Relaxed point defects in MgCaSeTe (P63mc)

Each is one defect in a periodic cell, named by the atoms that it adds and removes. Nearby atoms may have rearranged, and its site needn't be the most stable one. Unless it was free, the lattice is the bulk crystal's, which may come from another functional.

One Se vacancy (Ca14Mg14Se13Te14, charge -1, atomic moments summing to 0.3 μB), loosely relaxed in r2SCAN+rVV10:
55
Lattice="-8.336 -7.2192 0 -10.42 3.6096 0 0 0 -13.7411" pbc="T T T"
Mg -8.402 2.476 -13.684
Mg -8.29 -4.893 -13.643
Mg -2.029 -1.178 -13.567
Se -14.583 -3.602 -12.288
Se -10.442 -3.609 -12.289
Se -6.187 -3.545 -12.285
Se -12.523 -0.118 -12.291
Se -8.357 -0.013 -12.285
Se -4.272 0.056 -12.293
Ca -10.343 -6.114 -10.724
Ca -16.7 -2.382 -10.666
Ca -10.491 1.28 -10.694
Ca -8.343 -2.415 -10.587
Ca -4.109 -2.365 -10.601
Ca -6.29 1.215 -10.568
Ca -12.503 -2.438 -10.547
Te -12.483 -4.85 -8.592
Te -8.35 -4.834 -8.603
Te -14.605 -1.199 -8.594
Te -10.422 -1.181 -8.593
Te -6.253 -1.207 -8.578
Te -8.378 2.421 -8.611
Te -2.095 -1.211 -8.549
Mg -10.421 -6.023 -6.905
Mg -16.672 -2.403 -6.915
Mg -12.502 -2.406 -6.916
Mg -8.345 -2.404 -6.909
Mg -4.166 -2.409 -6.889
Mg -10.427 1.208 -6.905
Mg -6.25 1.215 -6.908
Se -8.335 -7.212 -5.403
Se -14.587 -3.602 -5.421
Se -10.412 -3.604 -5.411
Se -6.257 -3.604 -5.416
Se -12.497 0 -5.4
Se -8.334 0.011 -5.413
Se -4.168 0.004 -5.396
Ca -12.489 -4.818 -3.684
Ca -8.335 -4.809 -3.676
Ca -14.584 -1.185 -3.692
Ca -10.405 -1.188 -3.682
Ca -6.246 -1.196 -3.679
Ca -2.072 -1.191 -3.657
Ca -8.336 2.419 -3.687
Te -16.663 -2.393 -1.709
Te -12.5 -2.401 -1.726
Te -8.329 -2.412 -1.688
Te -4.145 -2.382 -1.683
Te -10.414 1.223 -1.655
Te -6.266 1.232 -1.707
Te -10.392 -6.015 -1.64
Mg -12.521 -4.794 -0.001
Mg -14.583 -1.201 -0.008
Mg -10.425 -1.226 0
Mg -6.263 -1.174 -0.013

One Te vacancy (Ca14Mg14Se14Te13, charge +2), relaxed in r2SCAN+rVV10:
55
Lattice="-8.336 -7.2192 0 -10.42 3.6096 0 0 0 -13.7411" pbc="T T T"
Se -14.533 -3.646 -12.311
Se -12.508 -0.008 -12.268
Se -4.221 -0.045 -12.312
Se -8.348 0.052 -12.309
Se -8.334 -7.194 -12.243
Se -10.394 -3.634 -12.243
Se -6.283 -3.633 -12.244
Ca -10.539 -6.093 -10.704
Ca -16.551 -2.48 -10.702
Ca -8.339 -2.28 -10.701
Ca -12.49 -2.418 -10.579
Ca -4.179 -2.426 -10.579
Ca -10.424 1.213 -10.577
Ca -6.253 1.194 -10.57
Te -12.425 -4.843 -8.575
Te -10.388 -1.272 -8.589
Te -6.31 -1.274 -8.577
Te -14.658 -1.215 -8.585
Te -2.044 -1.142 -8.586
Te -8.351 2.475 -8.576
Mg -12.506 -2.409 -6.891
Mg -4.159 -2.415 -6.889
Mg -10.42 1.194 -6.885
Mg -6.248 1.194 -6.882
Mg -10.596 -6.132 -6.721
Mg -16.482 -2.509 -6.717
Mg -8.343 -2.203 -6.719
Se -8.333 -7.163 -5.492
Se -10.359 -3.644 -5.492
Se -6.304 -3.646 -5.488
Se -14.523 -3.639 -5.378
Se -12.503 -0.004 -5.447
Se -4.219 -0.046 -5.38
Se -8.347 0.06 -5.381
Ca -12.465 -4.828 -3.667
Ca -8.33 -4.815 -3.682
Ca -14.575 -1.192 -3.691
Ca -10.434 -1.204 -3.69
Ca -6.276 -1.228 -3.667
Ca -2.074 -1.218 -3.692
Ca -8.339 2.437 -3.667
Te -10.4 -6.035 -1.693
Te -16.658 -2.388 -1.694
Te -12.491 -2.41 -1.71
Te -8.356 -2.404 -1.695
Te -4.176 -2.413 -1.709
Te -10.423 1.219 -1.711
Te -6.249 1.206 -1.73
Mg -12.502 -4.834 -0.06
Mg -6.268 -1.198 -0.06
Mg -8.323 2.411 -0.059
Mg -8.334 -4.814 -0.017
Mg -14.558 -1.196 -0.039
Mg -10.445 -1.184 -0.039
Mg -2.09 -1.239 -0.039

One Te vacancy (Ca14Mg14Se14Te13, charge -2), loosely relaxed in r2SCAN+rVV10:
55
Lattice="-8.336 -7.2192 0 -10.42 3.6096 0 0 0 -13.7411" pbc="T T T"
Mg -8.333 -4.819 -13.611
Se -14.641 -3.597 -12.263
Se -6.145 -3.559 -12.311
Se -10.541 -3.503 -12.323
Se -8.308 -0.062 -12.279
Se -12.514 0.006 -12.281
Se -4.143 0.042 -12.257
Se -10.377 3.44 -12.315
Ca -10.274 -5.933 -10.669
Ca -8.36 -2.618 -10.601
Ca -16.875 -2.303 -10.568
Ca -12.583 -2.407 -10.54
Ca -4.144 -2.36 -10.546
Ca -10.392 1.129 -10.525
Ca -6.266 1.191 -10.542
Te -12.408 -4.864 -8.58
Te -6.328 -1.275 -8.568
Te -14.683 -1.165 -8.565
Te -2.018 -1.12 -8.582
Te -8.334 2.478 -8.571
Te -10.408 -1.314 -8.549
Mg -9.942 -5.767 -7.159
Mg -8.308 -2.978 -7.112
Mg -17.045 -2.183 -7.036
Mg -12.565 -2.441 -6.876
Mg -4.166 -2.343 -6.861
Mg -10.365 1.161 -6.86
Mg -6.249 1.193 -6.822
Se -14.53 -3.631 -5.403
Se -10.395 -3.637 -5.398
Se -12.502 -0.004 -5.436
Se -4.233 -0.044 -5.388
Se -8.338 0.075 -5.378
Se -10.427 3.6 -5.378
Se -6.245 -3.615 -5.344
Ca -12.476 -4.847 -3.705
Ca -14.577 -1.222 -3.71
Ca -10.385 -1.2 -3.726
Ca -6.294 -1.202 -3.69
Ca -2.113 -1.192 -3.716
Ca -8.309 2.451 -3.699
Ca -8.329 -4.816 -3.648
Te -10.408 -6.017 -1.661
Te -16.673 -2.395 -1.671
Te -12.498 -2.397 -1.744
Te -8.345 -2.417 -1.673
Te -4.166 -2.405 -1.721
Te -10.427 1.21 -1.746
Te -6.243 1.208 -1.694
Mg -12.548 -4.767 -0.004
Mg -14.569 -1.191 -0.008
Mg -10.449 -1.167 -0.016
Mg -6.221 -1.207 -0.004
Mg -2.089 -1.245 -0.009
Mg -8.342 2.344 -0.002

One Te vacancy (Ca14Mg14Se14Te13, charge +1, atomic moments summing to 0.2 μB), relaxed in r2SCAN+rVV10:
55
Lattice="-8.336 -7.2192 0 -10.42 3.6096 0 0 0 -13.7411" pbc="T T T"
Se -14.596 -3.619 -12.276
Se -10.423 -3.619 -12.285
Se -6.26 -3.617 -12.283
Se -12.505 -0.01 -12.281
Se -8.336 -0.015 -12.272
Se -4.165 -0.004 -12.28
Se -10.42 3.601 -12.29
Ca -10.398 -6.012 -10.61
Ca -16.693 -2.402 -10.607
Ca -12.513 -2.418 -10.583
Ca -8.342 -2.444 -10.6
Ca -4.167 -2.407 -10.588
Ca -10.414 1.195 -10.581
Ca -6.249 1.191 -10.573
Te -12.445 -4.834 -8.572
Te -10.413 -1.259 -8.582
Te -6.286 -1.261 -8.574
Te -14.643 -1.196 -8.584
Te -2.047 -1.163 -8.587
Te -8.344 2.447 -8.578
Mg -12.517 -2.409 -6.895
Mg -4.156 -2.406 -6.894
Mg -10.418 1.189 -6.891
Mg -6.247 1.19 -6.892
Mg -10.507 -6.08 -6.805
Mg -16.574 -2.459 -6.805
Mg -8.343 -2.304 -6.8
Se -8.332 -7.178 -5.473
Se -10.372 -3.64 -5.47
Se -6.294 -3.635 -5.468
Se -14.559 -3.623 -5.402
Se -12.504 -0.002 -5.432
Se -8.339 0.022 -5.402
Se -4.187 -0.023 -5.397
Ca -12.483 -4.82 -3.685
Ca -8.331 -4.815 -3.683
Ca -14.585 -1.198 -3.698
Ca -10.424 -1.209 -3.696
Ca -6.261 -1.215 -3.683
Ca -2.075 -1.208 -3.696
Ca -8.335 2.419 -3.686
Te -10.411 -6.02 -1.71
Te -16.664 -2.401 -1.707
Te -12.5 -2.407 -1.711
Te -8.338 -2.404 -1.706
Te -4.171 -2.408 -1.71
Te -10.418 1.209 -1.713
Te -6.249 1.207 -1.714
Mg -12.51 -4.821 -0.028
Mg -8.335 -4.816 -0.026
Mg -14.578 -1.207 -0.025
Mg -10.424 -1.199 -0.026
Mg -6.253 -1.196 -0.026
Mg -2.087 -1.216 -0.028
Mg -8.329 2.397 -0.027

One Te vacancy (Ca14Mg14Se14Te13, charge -1, atomic moments summing to 0.3 μB), loosely relaxed in r2SCAN+rVV10:
55
Lattice="-8.336 -7.2192 0 -10.42 3.6096 0 0 0 -13.7411" pbc="T T T"
Mg -8.33 -4.813 -13.713
Se -10.497 -3.569 -12.326
Se -6.2 -3.577 -12.316
Se -12.51 -0.007 -12.268
Se -4.147 0.021 -12.254
Se -10.413 3.518 -12.325
Se -14.636 -3.598 -12.241
Se -8.328 -0.052 -12.247
Ca -10.287 -5.945 -10.626
Ca -8.358 -2.602 -10.579
Ca -16.856 -2.309 -10.558
Ca -12.55 -2.416 -10.536
Ca -4.155 -2.375 -10.546
Ca -10.401 1.161 -10.532
Ca -6.254 1.191 -10.533
Te -12.404 -4.865 -8.563
Te -6.315 -1.278 -8.56
Te -14.674 -1.172 -8.555
Te -2.018 -1.123 -8.569
Te -8.334 2.482 -8.569
Te -10.41 -1.298 -8.546
Mg -9.912 -5.75 -7.137
Mg -8.312 -2.965 -7.092
Mg -17.029 -2.191 -7.016
Mg -12.555 -2.444 -6.866
Mg -4.161 -2.342 -6.857
Mg -10.366 1.168 -6.852
Mg -6.248 1.185 -6.82
Se -14.541 -3.628 -5.405
Se -10.409 -3.619 -5.38
Se -6.239 -3.612 -5.355
Se -12.505 0.001 -5.43
Se -4.232 -0.045 -5.38
Se -8.34 0.067 -5.386
Se -10.42 3.597 -5.373
Ca -12.484 -4.849 -3.72
Ca -8.335 -4.817 -3.674
Ca -14.578 -1.224 -3.721
Ca -10.392 -1.192 -3.735
Ca -6.296 -1.199 -3.706
Ca -2.11 -1.191 -3.727
Ca -8.313 2.436 -3.707
Te -10.413 -6.021 -1.682
Te -16.667 -2.397 -1.69
Te -12.502 -2.399 -1.733
Te -8.345 -2.406 -1.69
Te -4.169 -2.406 -1.72
Te -10.424 1.202 -1.729
Te -6.251 1.209 -1.693
Mg -12.542 -4.787 -0.018
Mg -14.573 -1.201 -0.018
Mg -10.439 -1.188 -0.025
Mg -6.236 -1.197 -0.012
Mg -2.092 -1.238 -0.027
Mg -8.342 2.37 -0.007

One Ca vacancy (Ca13Mg14Se14Te14, charge -1, atomic moments summing to 0.6 μB), relaxed in r2SCAN+rVV10:
55
Lattice="-8.336 -7.2192 0 -10.42 3.6096 0 0 0 -13.7411" pbc="T T T"
Se -8.335 -7.215 -12.265
Se -14.565 -3.612 -12.266
Se -10.418 -3.601 -12.265
Se -6.247 -3.604 -12.261
Se -12.499 0.003 -12.29
Se -8.334 0.034 -12.266
Se -4.182 -0.005 -12.273
Ca -10.42 -6.016 -10.558
Ca -16.664 -2.405 -10.555
Ca -8.333 -2.396 -10.557
Ca -4.166 -2.413 -10.553
Ca -6.246 1.209 -10.551
Ca -12.484 -2.399 -10.549
Ca -10.425 1.219 -10.55
Te -12.496 -4.826 -8.587
Te -8.337 -4.813 -8.593
Te -14.574 -1.227 -8.583
Te -10.4 -1.179 -8.58
Te -6.262 -1.199 -8.587
Te -2.111 -1.198 -8.578
Te -8.324 2.418 -8.582
Mg -12.458 -2.425 -6.862
Mg -4.207 -2.447 -6.861
Mg -10.435 1.249 -6.86
Mg -6.251 1.199 -6.882
Mg -10.37 -5.989 -6.814
Mg -8.337 -2.475 -6.811
Mg -16.728 -2.381 -6.814
Se -10.469 -3.582 -5.463
Se -6.206 -3.592 -5.466
Se -10.426 3.553 -5.457
Se -14.598 -3.623 -5.41
Se -12.507 -0.01 -5.394
Se -8.327 -0.01 -5.409
Se -4.177 0.002 -5.409
Ca -12.436 -4.802 -3.746
Ca -10.394 -1.262 -3.735
Ca -6.282 -1.274 -3.737
Ca -14.656 -1.198 -3.741
Ca -2.048 -1.166 -3.747
Ca -8.373 2.449 -3.74
Te -10.408 -6.027 -1.705
Te -8.354 -2.462 -1.703
Te -16.708 -2.415 -1.704
Te -12.529 -2.416 -1.711
Te -4.18 -2.412 -1.706
Te -10.426 1.189 -1.718
Te -6.236 1.183 -1.733
Mg -8.325 -4.803 -0.073
Mg -12.475 -4.82 -0.002
Mg -14.613 -1.217 0.001
Mg -10.366 -1.203 -0.017
Mg -6.303 -1.204 -0.013
Mg -2.078 -1.17 -0.004
Mg -8.316 2.452 -0.02

One Mg vacancy (Ca14Mg13Se14Te14, charge -1, atomic moments summing to 0.6 μB), relaxed in r2SCAN+rVV10:
55
Lattice="-8.336 -7.2192 0 -10.42 3.6096 0 0 0 -13.7411" pbc="T T T"
Mg -12.434 -4.763 -13.696
Mg -10.408 -1.256 -13.722
Mg -6.271 -1.279 -13.718
Mg -14.655 -1.16 -13.708
Mg -2.024 -1.168 -13.7
Mg -8.382 2.453 -13.712
Se -14.614 -3.603 -12.281
Se -12.504 0.003 -12.291
Se -8.318 -0.018 -12.283
Se -4.15 0.023 -12.282
Se -10.539 -3.527 -12.226
Se -6.134 -3.538 -12.227
Se -10.417 3.478 -12.229
Ca -10.367 -5.979 -10.654
Ca -8.332 -2.459 -10.651
Ca -16.722 -2.372 -10.65
Ca -12.546 -2.381 -10.555
Ca -4.129 -2.376 -10.556
Ca -10.411 1.163 -10.56
Ca -6.245 1.207 -10.584
Te -12.497 -4.823 -8.593
Te -8.338 -4.811 -8.591
Te -14.607 -1.199 -8.564
Te -10.412 -1.217 -8.567
Te -6.263 -1.199 -8.589
Te -2.068 -1.186 -8.567
Te -8.323 2.418 -8.595
Mg -10.417 -6.008 -6.908
Mg -16.682 -2.41 -6.91
Mg -12.507 -2.414 -6.905
Mg -8.331 -2.411 -6.909
Mg -4.168 -2.394 -6.903
Mg -10.407 1.205 -6.905
Mg -6.249 1.205 -6.918
Se -18.747 -3.603 -5.417
Se -14.58 -3.62 -5.426
Se -10.417 -3.621 -5.42
Se -6.266 -3.608 -5.422
Se -12.507 -0.004 -5.414
Se -8.336 0.014 -5.43
Se -4.181 -0.007 -5.418
Ca -12.492 -4.821 -3.716
Ca -8.328 -4.803 -3.668
Ca -14.607 -1.209 -3.724
Ca -10.399 -1.205 -3.71
Ca -6.285 -1.204 -3.705
Ca -2.076 -1.194 -3.72
Ca -8.314 2.417 -3.696
Te -10.421 -6.028 -1.692
Te -16.693 -2.419 -1.705
Te -12.546 -2.41 -1.723
Te -8.363 -2.435 -1.722
Te -4.167 -2.401 -1.724
Te -10.422 1.19 -1.716
Te -6.218 1.176 -1.68

One interstitial Se atom (Ca14Mg14Se15Te14, charge -2), relaxed in r2SCAN+rVV10:
57
Lattice="-8.336 -7.2192 0 -10.42 3.6096 0 0 0 -13.7411" pbc="T T T"
Mg -12.539 -4.929 -13.701
Mg -8.419 -4.723 -13.702
Mg -10.324 -1.172 -13.705
Mg -6.319 -1.168 -13.701
Mg -1.966 -1.228 -13.687
Mg -8.319 2.333 -13.696
Se -8.293 -7.116 -12.292
Se -14.566 -4.234 -12.312
Se -10.56 -3.635 -12.295
Se -6.856 -3.271 -12.308
Se -4.076 -0.127 -12.284
Se -8.317 0.013 -12.253
Se -11.937 0.259 -12.297
Se -14.647 -1.172 -11.835
Ca -10.419 -6.012 -10.595
Ca -16.678 -2.364 -10.588
Ca -12.576 -2.387 -10.636
Ca -4.156 -2.439 -10.565
Ca -8.563 -2.322 -10.479
Ca -6.196 0.996 -10.501
Ca -10.254 1.331 -10.49
Te -12.496 -4.827 -8.568
Te -8.365 -4.808 -8.551
Te -2.065 -1.189 -8.559
Te -6.267 -1.277 -8.492
Te -10.506 -1.161 -8.493
Te -8.258 2.438 -8.502
Te -14.597 -1.206 -8.331
Mg -10.427 -6.014 -6.902
Mg -12.527 -2.443 -6.853
Mg -8.392 -2.407 -6.871
Mg -10.398 1.249 -6.874
Mg -6.212 1.173 -6.876
Mg -16.697 -2.375 -6.847
Mg -4.133 -2.405 -6.849
Se -8.331 -7.197 -5.393
Se -14.552 -3.654 -5.353
Se -10.442 -3.618 -5.392
Se -6.308 -3.612 -5.352
Se -8.34 0.004 -5.408
Se -4.145 -0.012 -5.395
Se -12.489 0.051 -5.356
Ca -14.586 -1.202 -3.76
Ca -12.494 -4.843 -3.67
Ca -8.361 -4.801 -3.67
Ca -10.43 -1.173 -3.716
Ca -6.265 -1.219 -3.713
Ca -2.055 -1.19 -3.668
Ca -8.305 2.405 -3.707
Te -8.384 -2.374 -1.788
Te -6.243 1.147 -1.78
Te -10.361 1.236 -1.777
Te -10.414 -6.022 -1.689
Te -16.705 -2.419 -1.736
Te -12.457 -2.434 -1.745
Te -4.163 -2.365 -1.732
Mg -14.563 -1.214 -0.46

One interstitial Se atom (Ca14Mg14Se15Te14, charge -1, atomic moments summing to 0.6 μB), relaxed in r2SCAN+rVV10:
57
Lattice="-8.336 -7.2192 0 -10.42 3.6096 0 0 0 -13.7411" pbc="T T T"
Mg -12.499 -4.917 -13.696
Mg -2.002 -1.282 -13.699
Mg -10.287 -1.189 -13.714
Mg -8.306 2.389 -13.7
Se -6.971 -3.221 -12.448
Se -8.307 -7.17 -12.27
Se -14.519 -4.025 -12.292
Se -10.565 -3.609 -12.267
Se -4.088 -0.117 -12.272
Se -12.09 0.096 -12.284
Se -8.315 0.06 -12.258
Se -15.136 -0.872 -11.919
Ca -12.715 -2.319 -10.688
Ca -10.409 -5.985 -10.578
Ca -16.688 -2.53 -10.468
Ca -6.195 1.054 -10.523
Ca -10.311 1.267 -10.504
Ca -8.559 -2.314 -10.446
Ca -4.011 -2.349 -10.43
Te -12.493 -4.807 -8.588
Te -8.336 -4.802 -8.557
Te -6.246 -1.275 -8.529
Te -10.517 -1.176 -8.499
Te -2.007 -1.16 -8.508
Te -8.269 2.367 -8.488
Te -14.585 -1.228 -8.375
Mg -10.416 -5.977 -6.888
Mg -12.524 -2.453 -6.854
Mg -8.369 -2.399 -6.861
Mg -6.18 1.164 -6.879
Mg -16.68 -2.411 -6.829
Mg -4.134 -2.42 -6.833
Mg -10.389 1.215 -6.841
Se -14.555 -3.66 -5.362
Se -18.73 -3.602 -5.379
Se -10.421 -3.624 -5.403
Se -6.268 -3.619 -5.369
Se -12.489 0.03 -5.36
Se -8.311 -0.001 -5.407
Se -4.135 -0.02 -5.401
Ca -12.477 -4.86 -3.695
Ca -8.335 -4.81 -3.678
Ca -14.573 -1.217 -3.745
Ca -10.401 -1.169 -3.737
Ca -6.241 -1.222 -3.706
Ca -2.047 -1.213 -3.668
Ca -8.307 2.403 -3.681
Te -12.391 -2.46 -1.78
Te -8.374 -2.37 -1.82
Te -10.414 -6.054 -1.693
Te -16.672 -2.408 -1.702
Te -4.152 -2.404 -1.712
Te -10.365 1.217 -1.735
Te -6.222 1.173 -1.749
Mg -14.406 -1.301 -0.426
Mg -8.463 -4.808 -0.037
Mg -6.27 -1.123 -0.034

One interstitial Te atom (Ca14Mg14Se14Te15, charge -2), relaxed in r2SCAN+rVV10:
57
Lattice="-8.336 -7.2192 0 -10.42 3.6096 0 0 0 -13.7411" pbc="T T T"
Mg -12.44 -4.859 -13.671
Mg -10.428 -1.206 -13.731
Mg -2.127 -1.21 -13.657
Mg -6.244 -1.147 -13.672
Te -16.642 -2.423 -13.382
Se -4.171 -0.022 -12.295
Se -10.351 -3.555 -12.235
Se -12.502 -0.094 -12.23
Se -8.418 0.039 -12.236
Se -14.136 -3.888 -12.003
Se -6.292 -3.117 -12.012
Se -0.44 -0.221 -11.974
Ca -10.535 -5.975 -10.511
Ca -16.706 -2.416 -10.477
Ca -12.439 -2.425 -10.464
Ca -4.118 -2.359 -10.524
Ca -8.379 -2.332 -10.46
Ca -6.238 1.098 -10.516
Ca -10.479 1.154 -10.478
Te -12.502 -4.849 -8.5
Te -8.368 -4.806 -8.525
Te -14.591 -1.2 -8.532
Te -10.432 -1.198 -8.482
Te -6.238 -1.179 -8.506
Te -2.139 -1.205 -8.515
Te -8.339 2.385 -8.529
Mg -10.459 -6.044 -6.879
Mg -12.53 -2.443 -6.891
Mg -8.306 -2.401 -6.891
Mg -4.172 -2.365 -6.875
Mg -10.453 1.246 -6.898
Mg -6.224 1.181 -6.869
Mg -16.68 -2.412 -6.781
Se -14.501 -3.686 -5.501
Se -6.241 -3.493 -5.506
Se -0.112 -0.038 -5.513
Se -10.51 -3.549 -5.434
Se -8.335 -0.095 -5.437
Se -12.417 0.053 -5.432
Se -4.161 -0.003 -5.339
Ca -8.455 -4.724 -3.894
Ca -14.461 -1.138 -3.894
Ca -8.343 2.261 -3.885
Ca -12.517 -4.809 -3.676
Ca -10.419 -1.193 -3.674
Ca -6.234 -1.228 -3.676
Ca -2.061 -1.173 -3.667
Te -16.676 -2.405 -2.742
Te -10.386 -5.996 -1.696
Te -12.496 -2.421 -1.72
Te -8.323 -2.385 -1.717
Te -4.155 -2.418 -1.709
Te -10.437 1.222 -1.701
Te -6.244 1.207 -1.718
Mg -14.351 -1.109 -0.053
Mg -8.329 2.148 -0.053
Mg -8.491 -4.64 -0.012

One interstitial Te atom (Ca14Mg14Se14Te15, charge -1, atomic moments summing to 0.5 μB), loosely relaxed in r2SCAN+rVV10:
57
Lattice="-8.336 -7.2192 0 -10.42 3.6096 0 0 0 -13.7411" pbc="T T T"
Mg -12.503 -4.839 -13.66
Mg -8.555 -4.651 -13.66
Mg -10.422 -1.206 -13.721
Mg -6.231 -1.206 -13.661
Mg -2.099 -1.172 -13.658
Mg -14.301 -1.076 -13.709
Mg -8.32 2.103 -13.708
Se -4.173 -0.013 -12.268
Se -10.418 -3.561 -12.209
Se -12.472 -0.035 -12.204
Se -8.384 -0.012 -12.21
Se -14.264 -3.812 -11.984
Se -6.287 -3.251 -11.994
Se -0.329 -0.152 -11.985
Ca -16.679 -2.408 -10.643
Ca -10.516 -5.994 -10.482
Ca -4.135 -2.357 -10.492
Ca -6.231 1.12 -10.484
Ca -10.449 1.171 -10.46
Ca -12.456 -2.406 -10.444
Ca -8.381 -2.356 -10.443
Te -8.348 -4.826 -8.552
Te -8.334 2.41 -8.551
Te -12.497 -4.835 -8.509
Te -14.602 -1.202 -8.547
Te -10.43 -1.196 -8.499
Te -6.249 -1.179 -8.511
Te -2.124 -1.212 -8.525
Mg -10.451 -6.049 -6.886
Mg -12.54 -2.424 -6.898
Mg -8.315 -2.426 -6.904
Mg -4.181 -2.367 -6.88
Mg -10.43 1.249 -6.905
Mg -6.222 1.191 -6.878
Mg -16.68 -2.408 -6.839
Se -14.528 -3.665 -5.488
Se -6.247 -3.529 -5.488
Se -0.084 -0.025 -5.496
Se -10.534 -3.552 -5.436
Se -8.32 -0.122 -5.439
Se -12.406 0.073 -5.433
Se -4.164 -0.005 -5.332
Ca -8.522 -4.697 -3.877
Ca -14.407 -1.097 -3.879
Ca -8.336 2.187 -3.875
Ca -12.546 -4.81 -3.667
Ca -6.227 -1.252 -3.663
Ca -10.416 -1.195 -3.667
Ca -2.051 -1.158 -3.657
Te -16.683 -2.407 -2.844
Te -10.397 -5.986 -1.679
Te -12.509 -2.412 -1.695
Te -8.321 -2.411 -1.684
Te -4.151 -2.428 -1.684
Te -10.417 1.227 -1.679
Te -6.261 1.201 -1.692
Te -16.641 -2.414 -0.018

One interstitial Ca atom (Ca15Mg14Se14Te14, charge +2), loosely relaxed in r2SCAN+rVV10:
57
Lattice="-8.336 -7.2192 0 -10.42 3.6096 0 0 0 -13.7411" pbc="T T T"
Mg -8.368 -4.801 -13.662
Mg -12.434 -4.711 -13.659
Mg -14.577 -1.12 -13.72
Mg -2.136 -1.055 -13.658
Mg -10.742 -1.296 -13.58
Mg -5.943 -1.346 -13.614
Ca -8.333 2.769 -13.583
Se -8.367 0.008 -12.292
Se -6.24 -3.579 -12.23
Se -10.436 -3.544 -12.204
Se -14.461 -3.449 -12.15
Se -12.537 0.099 -12.226
Se -4.174 0.081 -12.22
Se -8.462 -7.052 -12.136
Ca -8.32 -2.367 -10.505
Ca -4.171 -2.334 -10.469
Ca -10.463 1.298 -10.497
Ca -6.234 1.304 -10.498
Ca -10.48 -5.906 -10.43
Ca -16.658 -2.296 -10.439
Ca -12.475 -2.287 -10.43
Te -6.273 -1.105 -8.553
Te -12.532 -4.712 -8.509
Te -8.344 -4.724 -8.519
Te -14.582 -1.112 -8.509
Te -10.378 -1.107 -8.528
Te -2.087 -1.128 -8.521
Te -8.347 2.475 -8.547
Mg -10.436 -5.932 -6.889
Mg -16.661 -2.321 -6.867
Mg -12.498 -2.302 -6.859
Mg -8.309 -2.31 -6.853
Mg -4.18 -2.316 -6.877
Mg -6.274 1.289 -6.851
Mg -10.42 1.276 -6.85
Se -8.34 -7.147 -5.427
Se -14.585 -3.519 -5.391
Se -10.417 -3.517 -5.423
Se -6.244 -3.528 -5.407
Se -12.502 0.092 -5.395
Se -4.182 0.086 -5.409
Se -8.327 0.079 -5.32
Ca -8.359 -4.765 -3.797
Ca -12.453 -4.714 -3.767
Ca -2.111 -1.076 -3.768
Ca -8.331 2.561 -3.756
Ca -10.472 -1.157 -3.737
Ca -6.195 -1.173 -3.735
Ca -14.573 -1.107 -3.736
Te -16.689 -2.197 -1.781
Te -10.415 -5.933 -1.682
Te -8.334 -2.469 -1.723
Te -12.548 -2.357 -1.702
Te -4.095 -2.342 -1.707
Te -10.526 1.328 -1.745
Te -6.137 1.316 -1.739
Mg -8.34 0.027 -1.128

One interstitial Ca atom (Ca15Mg14Se14Te14, charge +1, atomic moments summing to 0.3 μB), loosely relaxed in r2SCAN+rVV10:
57
Lattice="-8.336 -7.2192 0 -10.42 3.6096 0 0 0 -13.7411" pbc="T T T"
Mg -8.363 -4.806 -13.678
Mg -12.433 -4.714 -13.671
Mg -14.588 -1.128 -13.729
Mg -2.141 -1.054 -13.672
Mg -10.739 -1.279 -13.598
Mg -5.94 -1.345 -13.638
Ca -8.322 2.759 -13.595
Se -8.391 0.048 -12.292
Se -6.232 -3.586 -12.237
Se -10.438 -3.539 -12.218
Se -14.46 -3.438 -12.151
Se -12.539 0.103 -12.228
Se -4.161 0.082 -12.221
Se -8.455 -7.047 -12.137
Ca -8.323 -2.349 -10.532
Ca -4.167 -2.329 -10.48
Ca -10.464 1.303 -10.504
Ca -6.244 1.301 -10.52
Ca -10.473 -5.9 -10.44
Ca -16.658 -2.296 -10.447
Ca -12.469 -2.282 -10.44
Te -6.262 -1.108 -8.563
Te -8.347 2.484 -8.558
Te -12.538 -4.717 -8.517
Te -8.341 -4.719 -8.53
Te -14.582 -1.105 -8.513
Te -10.385 -1.107 -8.547
Te -2.093 -1.121 -8.522
Mg -10.434 -5.928 -6.87
Mg -16.664 -2.322 -6.853
Mg -8.314 -2.307 -6.853
Mg -4.178 -2.315 -6.852
Mg -12.495 -2.303 -6.849
Mg -10.416 1.271 -6.847
Mg -6.276 1.288 -6.845
Se -8.339 -7.163 -5.417
Se -14.588 -3.526 -5.402
Se -10.428 -3.51 -5.429
Se -6.257 -3.515 -5.4
Se -12.491 0.08 -5.395
Se -8.33 0.075 -5.381
Se -4.196 0.084 -5.397
Ca -8.367 -4.769 -3.779
Ca -12.453 -4.709 -3.74
Ca -6.233 -1.153 -3.667
Ca -14.572 -1.112 -3.728
Ca -10.418 -1.139 -3.686
Ca -2.111 -1.098 -3.739
Ca -8.31 2.507 -3.71
Te -16.692 -2.204 -1.785
Te -10.424 -5.94 -1.687
Te -8.375 -2.514 -1.726
Te -4.091 -2.367 -1.714
Te -12.548 -2.349 -1.704
Te -10.525 1.351 -1.701
Te -6.126 1.354 -1.727
Mg -8.307 -0.002 -1.148
